Relaxed structures: Ag3CuF8

In Ag3CuF8, every F atom was replaced by Cl or Br. Each began in the structure of Ag3CuF8, and the atoms and the lattice relaxed within its symmetry.

Ag3CuF8 (R-3m), relaxed in PBEsol (VASP):
{"group": "R-3m", "cell": {"a": 7.432, "c": 9.402}, "sites": [["Ag", "9d", 0, 0.5, 0.5], ["Cu", "3b", 0, 0, 0.5], ["F", "6c", 0, 0, 0.1418], ["F", "18h", 0.0855, 0.5428, 0.2841]]}

Ag3CuF8 (R-3m), relaxed in N12 (VASP):
{"group": "R-3m", "cell": {"a": 7.445, "c": 9.381}, "sites": [["Ag", "9d", 0, 0.5, 0.5], ["Cu", "3b", 0, 0, 0.5], ["F", "6c", 0, 0, 0.1415], ["F", "18h", 0.0868, 0.5434, 0.2845]]}

Ag3CuF8 (R-3m), relaxed in vdW-DF2 (SIESTA):
{"group": "R-3m", "cell": {"a": 7.651, "c": 9.736}, "sites": [["Ag", "9d", 0, 0.5, 0.5], ["Cu", "3b", 0, 0, 0.5], ["F", "6c", 0, 0, 0.1399], ["F", "18h", 0.0815, 0.5408, 0.2812]]}

Ag3CuCl8 (R-3m), unstable to distortion according to a learned potential, relaxed in PBEsol (VASP):
{"group": "R-3m", "cell": {"a": 8.794, "c": 11.002}, "sites": [["Ag", "9d", 0, 0.5, 0.5], ["Cl", "6c", 0, 0, 0.1434], ["Cl", "18h", 0.0744, 0.5372, 0.282], ["Cu", "3b", 0, 0, 0.5]]}

Ag3CuCl8 (R-3m), unstable to distortion according to a learned potential, relaxed in N12 (VASP):
{"group": "R-3m", "cell": {"a": 8.91, "c": 11.053}, "sites": [["Ag", "9d", 0, 0.5, 0.5], ["Cl", "6c", 0, 0, 0.1432], ["Cl", "18h", 0.0761, 0.538, 0.2826], ["Cu", "3b", 0, 0, 0.5]]}

Ag3CuCl8 (R-3m), unstable to distortion according to a learned potential, relaxed in vdW-DF2 (SIESTA):
{"group": "R-3m", "cell": {"a": 9.167, "c": 11.682}, "sites": [["Ag", "9d", 0, 0.5, 0.5], ["Cl", "6c", 0, 0, 0.1418], ["Cl", "18h", 0.072, 0.536, 0.2802], ["Cu", "3b", 0, 0, 0.5]]}

Ag3CuBr8 (R-3m), unstable to distortion according to a learned potential, relaxed in PBEsol (VASP):
{"group": "R-3m", "cell": {"a": 9.317, "c": 11.644}, "sites": [["Ag", "9d", 0, 0.5, 0.5], ["Br", "6c", 0, 0, 0.1436], ["Br", "18h", 0.0703, 0.5352, 0.28], ["Cu", "3b", 0, 0, 0.5]]}

Ag3CuBr8 (R-3m), unstable to distortion according to a learned potential, relaxed in N12 (VASP):
{"group": "R-3m", "cell": {"a": 9.464, "c": 11.71}, "sites": [["Ag", "9d", 0, 0.5, 0.5], ["Br", "6c", 0, 0, 0.1437], ["Br", "18h", 0.0714, 0.5357, 0.28], ["Cu", "3b", 0, 0, 0.5]]}

Ag3CuBr8 (R-3m), unstable to distortion according to a learned potential, relaxed in vdW-DF2 (SIESTA):
{"group": "R-3m", "cell": {"a": 9.739, "c": 12.422}, "sites": [["Ag", "9d", 0, 0.5, 0.5], ["Br", "6c", 0, 0, 0.1417], ["Br", "18h", 0.0699, 0.535, 0.2799], ["Cu", "3b", 0, 0, 0.5]]}
